Relaxed structures from a DFT study of interstitial F near the interface of amorphous HfO2 on amorphous InGa3Zn2O8

They can include metastable forms and reference structures, such as a clean host or a free molecule. Learned potentials proposed many of the starting structures, and made any amorphous part.

A periodic cell (FGa60Hf80In20O320Zn40, charge -1), relaxed in HSE06:
521
Lattice="11 11 0 -11 11 0 0 0 25.96" pbc="T T T"
O -4.741 8.409 0.012
O 6.286 8.368 0.015
Ga 0.864 4.815 0.168
Ga 0.876 15.865 0.158
O 0.635 1.327 0.406
O 0.64 12.344 0.378
Ga 1.798 9.336 0.56
Ga -9.194 9.38 0.569
O 4.516 5.739 0.743
O -6.682 10.989 0.668
O 4.269 10.985 0.663
O 4.494 16.755 0.741
O 0.481 19.115 0.832
O -0.722 5.818 0.936
O 0.489 8.069 0.855
O -7.566 8.465 0.913
O 3.441 8.452 0.906
O -0.723 16.868 0.925
Zn -6.225 12.889 1.004
Zn 4.757 12.892 0.98
In -1.252 2.432 1.101
In -1.249 13.447 1.1
O -3.279 9.954 1.301
O 7.713 9.96 1.295
O 1.83 5.498 1.65
O -3.823 5.843 1.696
Zn -3.697 11.843 1.697
Zn 7.289 11.851 1.688
O 1.817 16.522 1.655
O -3.812 16.861 1.71
Zn -3.927 7.957 1.765
Zn 7.073 7.973 1.796
In -1.213 9.798 1.82
In 9.78 9.8 1.839
O 1.048 10.369 1.941
O -9.963 10.373 1.967
Ga -6.495 9.777 2.094
Ga 4.487 9.778 2.093
Ga 1.403 12.292 2.126
O -4.774 13.629 2.149
O 6.207 13.623 2.137
Zn -5.296 15.58 2.077
Zn 5.686 15.584 2.073
Ga -9.598 12.293 2.152
O -7.846 13.025 2.195
O 3.15 13.032 2.181
Ga 0.498 17.782 2.248
Ga 0.516 6.755 2.259
O -1.992 7.766 2.344
O 0.589 3.027 2.396
In 3.467 6.761 2.446
O 0.587 14.025 2.394
O -1.989 18.786 2.37
O -2.1 3.724 2.546
Ga -2.11 5.615 2.53
O -1.65 11.86 2.469
O 9.345 11.851 2.47
Ga -2.11 16.628 2.548
In 3.455 17.772 2.452
O -2.087 14.739 2.559
Zn 2.619 3.844 2.698
Zn 2.606 14.848 2.697
O -5.788 8.082 2.863
O 5.212 8.085 2.861
O -5.223 11.06 2.982
O 5.77 11.055 2.965
O 1.726 7.844 3.135
O 1.708 18.855 3.133
O 4.223 4.916 3.373
O 4.208 15.92 3.371
O -0.409 5.79 3.543
O -7.655 10.169 3.477
O 3.341 10.175 3.48
O -0.409 16.798 3.536
Zn -3.449 13.89 3.624
Zn 7.536 13.886 3.613
Ga -9.487 9.657 3.735
Ga 1.508 9.656 3.717
Zn -6.956 12.011 3.72
Zn 4.049 12.023 3.705
Ga 0.153 4.067 3.887
Ga 0.14 15.069 3.88
O -0.72 9.641 3.963
O -0.726 20.647 3.988
O -9.832 11.762 4.09
O 1.163 11.761 4.069
O -2.819 6.051 4.293
O -2.809 17.056 4.317
In -1.973 7.964 4.483
Ga -4.258 10.665 4.471
Ga 6.74 10.665 4.455
In -0.921 11.795 4.494
In 10.08 11.793 4.505
In -1.967 18.97 4.516
O 1.888 4.282 4.56
O 1.874 15.274 4.562
Ga -5.574 7.897 4.713
Ga 5.428 7.893 4.712
O -3.92 8.899 4.685
O 7.08 8.901 4.68
O 3.469 6.91 4.879
O -2.98 11.977 4.943
O 8.016 11.979 4.929
O 3.449 17.907 4.886
O -0.761 2.966 5.035
O -0.765 13.971 5.042
O -4.398 14.585 5.101
O 6.588 14.584 5.087
Ga 3.448 5.066 5.155
Ga 3.432 16.064 5.16
O -7.322 12.964 5.292
O 3.677 12.99 5.268
Ga -3.798 5.209 5.55
O 1.583 9.302 5.564
Ga -3.79 16.21 5.574
O 1.593 20.301 5.582
O -5.109 6.462 5.716
O 5.897 6.463 5.722
O 5.847 11.269 5.942
O -5.142 11.259 5.968
In -9.113 12.273 6.03
In 1.885 12.299 5.996
Ga 2.741 8.04 6.107
Ga 2.738 19.027 6.135
Zn -5.942 13.925 6.177
Zn 5.048 13.939 6.183
O -6.452 8.71 6.326
O 4.55 8.718 6.32
O -1.298 7.923 6.441
O -0.217 11.347 6.543
O -1.29 18.916 6.474
O -0.203 0.343 6.558
Zn -0.013 9.344 6.664
Ga 7.432 12.129 6.748
Zn 0.005 20.332 6.698
Ga -0.579 3.418 6.803
O 4.065 4.555 6.827
Ga -3.556 12.128 6.763
Ga -0.579 14.422 6.81
O 4.052 15.562 6.836
Ga -6.286 10.399 7.09
Ga 4.71 10.414 7.074
O 1.029 2.667 7.317
O -3.072 5.21 7.266
O -0.486 5.168 7.27
O 2.992 11.031 7.348
O 1.022 13.651 7.321
O -3.072 16.204 7.296
O -0.48 16.164 7.302
Zn -5.375 7.238 7.418
Zn 5.623 7.258 7.415
O -8 11.017 7.392
O -1.928 2.347 7.579
Ga -1.905 6.639 7.609
O -4.686 13.34 7.576
O -1.926 13.349 7.595
O 6.315 13.344 7.566
Ga -1.897 17.629 7.644
O 2.01 7.458 7.682
O 2.008 18.455 7.714
O -2.703 10.793 7.792
O 8.292 10.79 7.762
O -3.622 7.674 8.221
O 7.371 7.678 8.222
Ga -1.087 11.662 8.204
Ga 9.901 11.661 8.2
Zn 0.893 5.922 8.255
Zn 0.886 16.918 8.317
O 0.366 9.861 8.648
O -5.237 10.412 8.575
O 5.761 10.447 8.557
In -3.336 3.64 8.685
In -3.337 14.632 8.716
O 0.379 20.843 8.669
Ga 4.185 4.699 8.767
Ga -3.581 9.442 8.84
Ga 7.407 9.455 8.822
Ga 4.183 15.694 8.794
O -6.491 6.699 8.898
O 4.513 6.69 8.889
Ga -8.825 10.376 8.919
Ga 2.173 10.375 8.867
Zn 1.731 2.69 9.033
Zn 1.783 13.675 9.01
O -7.262 13.906 9.124
O 3.768 13.878 9.101
O -0.827 6.933 9.196
Zn -5.513 12.52 9.162
Zn 5.475 12.544 9.175
O -0.84 17.906 9.246
Ga 2.813 7.425 9.415
O 3.434 9.208 9.519
O -5.022 15.672 9.54
O 5.994 15.691 9.519
Ga 2.809 18.418 9.453
O 2.328 5.507 9.568
O -7.58 9.206 9.604
O 2.34 16.492 9.602
Ga -0.308 8.727 9.997
O -9.071 11.819 9.988
O 1.962 11.791 9.971
O -1.087 12.043 10.045
O 9.91 12.028 10.03
Ga -0.325 19.728 10.018
O -2.081 9.375 10.113
O 8.899 9.396 10.094
O -3.846 13.086 10.118
O 7.149 13.117 10.115
In -4.689 6.676 10.177
In 6.321 6.669 10.168
O -2.172 4.212 10.434
O 6.363 8.874 10.446
O -4.605 8.867 10.472
O -2.225 15.211 10.503
O 1.317 7.887 10.575
O 1.29 18.862 10.593
Ga -1.469 5.903 10.673
Ga -6.168 9.902 10.691
Ga 4.8 9.901 10.666
O -6.202 11.716 10.731
O 1.086 3.21 10.759
O 4.808 11.712 10.757
O 1.171 14.161 10.763
Ga -1.487 16.899 10.756
Ga -2.7 11.967 11.002
Ga 8.307 11.998 10.988
Zn 0.504 11.463 11.139
O -2.868 17.964 11.148
Zn 0.478 0.495 11.181
O -2.866 6.915 11.155
In -7.655 13.076 11.155
In 3.334 13.051 11.185
Ga 1.815 4.884 11.387
O 3.66 15.097 11.524
Ga 1.896 15.823 11.454
O 3.5 4.101 11.64
Ga 7.885 8.903 11.636
Zn 7.306 14.529 11.628
O -0.054 5.381 11.691
Ga -3.074 8.861 11.666
Zn -3.779 14.484 11.674
O -0.08 16.252 11.73
O 0.06 9.635 11.831
O 0.036 20.626 11.836
O 5.192 6.611 11.897
O -5.862 6.693 11.889
In -0.674 14.106 12.002
In -0.662 3.157 12.091
O -3.365 10.741 12.182
O 7.625 10.78 12.169
O 4.382 9.332 12.342
O -6.497 9.416 12.413
Ga 4.767 5.009 12.546
Ga 1.128 8.09 12.477
O -2.558 13.123 12.499
O 8.452 13.13 12.49
Ga 4.79 16.063 12.522
Ga 1.092 19.048 12.494
O 2.067 6.388 12.788
O 2.104 17.38 12.769
O 0.102 1.314 12.913
O -8.088 12.086 12.907
O 0.166 12.312 12.858
O 2.954 12.095 12.99
O 6.234 15.082 13.046
O -5.021 14.751 13.059
Zn -5.303 8.099 13.183
Zn 5.641 8.075 13.155
O 1.594 14.879 13.241
O 1.252 3.802 13.334
O 7.513 8.418 13.329
O -0.416 7.471 13.411
O -3.4 8.302 13.358
O -0.415 18.377 13.399
Zn 10.351 10.419 13.463
Zn -0.588 10.46 13.47
Zn -7.617 10.294 13.593
Zn 3.435 10.275 13.63
F -2.583 16.474 13.716
O -1.319 4.251 13.806
Hf 0.218 5.582 13.87
Hf 0.26 16.478 13.881
O 2.091 8.664 14.047
O -0.796 14.758 14.027
O 2.11 19.642 14.034
Hf 1.737 2.084 14.123
Hf -3.608 11.832 14.093
Hf 7.427 11.829 14.085
Hf 1.704 13.148 14.094
O 4.21 5.292 14.309
O 4.261 16.244 14.328
Zn -2.208 18.401 14.334
Zn -2.027 7.606 14.512
Hf 3.154 6.964 14.674
O -2.099 10.743 14.687
O 8.872 10.693 14.727
Hf 3.168 17.942 14.656
O 5.79 13.027 14.772
O 4.891 7.98 14.943
O -5.332 12.816 14.914
O -6.045 7.864 14.958
O 0.354 10.572 15.148
Hf 5.606 14.991 15.118
O 0.349 21.539 15.103
Hf -5.803 14.762 15.195
O 1.63 5.745 15.339
O -4.783 10.442 15.259
O 6.101 10.615 15.264
O 8.578 13.144 15.325
O -2.557 13.152 15.321
O 1.69 16.688 15.314
O -7.915 10.783 15.441
O -7.863 13.898 15.444
O 3.228 10.658 15.521
O 3.209 13.601 15.53
Hf -2.236 15.243 15.459
O -0.932 5.949 15.635
O -0.899 16.83 15.625
O -3.769 5.027 15.662
O -4.155 15.902 15.659
O 0.679 1.933 15.832
Hf -1.928 4.125 15.789
O 0.685 12.944 15.834
Hf 9.991 11.796 16.098
Hf -1.044 11.89 16.077
Hf 4.629 11.954 16.131
O -3.049 18.84 16.069
O -2.927 7.896 16.17
Hf 1.571 9.428 16.172
Hf 1.54 20.399 16.167
Hf -6.239 11.527 16.3
Hf -4.774 8.697 16.394
Hf 6.172 8.82 16.389
O 2.721 7.666 16.6
O 2.732 18.669 16.565
O 0.004 19.017 16.74
O 0.003 8.087 16.811
O -0.032 4.012 16.981
Hf 0.662 17.08 17.027
Hf 0.655 6.164 17.075
O 5.394 14.931 17.126
O 0.103 15.007 17.068
Hf 1.915 2.965 17.181
Hf 1.897 13.938 17.213
O -5.818 14.915 17.196
O 5.474 7.162 17.532
O -6.209 9.73 17.497
O 10.063 10.323 17.502
O -1.033 10.408 17.524
O -2.518 15.339 17.494
O -5.476 7.147 17.609
O 5.975 12.168 17.633
O -2.535 4.219 17.737
O -4.923 12.142 17.721
Hf -1.879 19.403 17.674
Hf -1.866 8.492 17.825
O -7.461 12.709 17.814
Hf -4.245 16.532 17.761
O -1.403 1.764 17.894
Hf -4.142 5.532 17.873
O 7.475 9.62 17.876
O 4.934 9.687 17.897
O -8.867 10.041 17.919
O 2.157 10.041 17.926
O -1.449 12.846 17.862
O 3.518 12.779 17.914
O 2.155 4.815 18.009
O -3.624 9.557 18.038
O 2.237 15.835 18.006
Hf 3.686 8.048 18.428
Hf -7.317 8.061 18.407
O 1.067 12.691 18.632
O -2.805 17.801 18.637
O 1.138 1.807 18.653
O -2.751 6.78 18.712
Hf 5.284 13.764 18.849
Hf -0.977 14.664 18.759
Hf -0.89 3.572 18.886
O -0.236 5.69 18.905
Hf -5.718 13.75 18.858
O -0.241 16.771 18.87
O 1.675 7.475 19.024
O 1.706 18.528 19.032
Hf 6.399 10.86 19.192
Hf -0.817 11.475 19.231
Hf -4.42 10.982 19.347
Hf 10.058 11.332 19.262
Hf -8.3 11.455 19.313
Hf 2.685 11.428 19.354
O -4.895 15.667 19.451
O 6.151 15.655 19.515
O -0.904 19.402 19.524
O -0.855 8.355 19.6
O 3.867 17.4 19.65
O 3.857 6.396 19.651
O 6.924 13.034 19.822
Hf 1.794 5.588 19.925
O -4.014 13.062 19.865
Hf 1.796 16.617 19.89
O -7.502 9.409 20.012
O -6.315 11.912 19.998
O 4.637 11.894 20.015
O 3.292 9.37 20.107
O 8.335 10.745 20.1
O -2.189 15.519 20.14
O -10.207 10.73 20.172
O 0.803 10.713 20.201
O -2.509 10.791 20.158
O -2.088 4.442 20.289
O 0.734 14.905 20.265
O -1.081 2 20.445
O 0.751 3.869 20.351
O -1.134 13.111 20.449
O -6.848 14.397 20.438
O 4.183 14.412 20.45
Hf -1.577 17.466 20.378
Hf -1.526 6.431 20.456
Hf 0.968 8.717 20.541
Hf 0.886 19.718 20.498
O 6.126 9.701 20.931
O -4.76 9.763 20.984
Hf 4.747 5.279 21.16
O -8.59 12.505 21.158
O 2.353 12.585 21.151
Hf 4.731 16.306 21.189
O 0.418 6.723 21.291
Hf -3.327 14.276 21.295
Hf 7.559 14.27 21.265
O 0.378 17.772 21.268
O -2.947 18.654 21.32
O -2.899 7.648 21.351
Hf 0.61 2.224 21.492
Hf 0.563 13.346 21.506
O 2.682 5.568 21.747
O 2.656 16.589 21.73
Hf -6.565 9.043 21.843
Hf -2.801 9.591 21.837
Hf 8.064 9.596 21.799
Hf 4.371 9.009 21.879
O -0.775 20.454 21.913
O -4.38 4.903 22.024
O 5.289 7.143 22.012
O -5.691 7.171 22.004
O -0.661 9.414 21.986
Hf -6.759 12.979 22.016
Hf 4.193 12.982 22.011
O -4.373 15.881 21.989
O 2.306 19.436 22.059
O 2.295 8.392 22.158
O -1.899 16.626 22.402
O -1.874 5.679 22.516
O -6.711 10.945 22.538
O 4.22 10.933 22.535
O -4.748 13.147 22.516
O 6.199 13.14 22.517
O -2.328 2.768 22.897
O -6.752 14.942 22.904
O 4.213 14.957 22.904
Hf -3.774 17.64 22.922
Hf -3.759 6.67 22.964
O -2.282 13.802 22.963
Hf 1.655 17.786 23.039
O 0.499 3.393 23.116
Hf 1.639 6.721 23.08
O 0.472 14.491 23.124
O 0.43 0.89 23.233
O 0.435 11.944 23.235
O -3.812 8.719 23.472
O 7.169 8.678 23.484
O -2.268 10.719 23.512
O 8.631 10.738 23.475
Hf -0.385 21.141 23.711
Hf -1.304 4.278 23.811
Hf -0.263 10.136 23.777
Hf -1.348 15.394 23.872
O 0.383 8.171 24.008
O -6.74 8.904 24.009
O 4.266 8.903 24.031
O -7.808 12.686 24.019
O 3.162 12.692 24.036
O 0.361 19.23 23.954
O 3.109 6.326 24.419
Hf -3.885 13.208 24.413
Hf 7.094 13.208 24.396
O 3.103 17.359 24.391
O 0.301 5.746 24.495
O 5.798 5.95 24.475
O -5.216 5.965 24.483
O 0.325 16.807 24.484
Hf -7.037 10.84 24.565
Hf 3.915 10.844 24.562
Hf 1.291 2.119 24.671
O -4.882 11.303 24.704
O 6.067 11.305 24.704
Hf 1.261 13.19 24.655
O -2.484 17.554 24.676
Hf 4.142 4.458 24.775
O -2.571 6.708 24.766
Hf 4.141 15.489 24.775
O -2.96 3.953 24.991
O -9.036 10.333 24.993
O 1.902 10.272 24.959
O -2.977 14.947 25.046
Hf -3.472 9.928 25.133
Hf 7.478 9.926 25.131
Hf -0.8 7.327 25.392
Hf 4.633 7.433 25.36
Hf -6.378 7.456 25.364
O -5.577 13.997 25.413
O 5.422 14.015 25.403
Hf -0.791 18.363 25.367
O -0.323 3.458 25.516
O 2.33 3.788 25.462
O -1.358 9.409 25.52
O -0.323 14.513 25.533
O 2.332 14.83 25.462
O -1.425 20.393 25.47
Zn -3.758 5.492 25.791
Zn -3.77 16.509 25.805
O -2.767 12.327 25.905
O 8.21 12.327 25.889
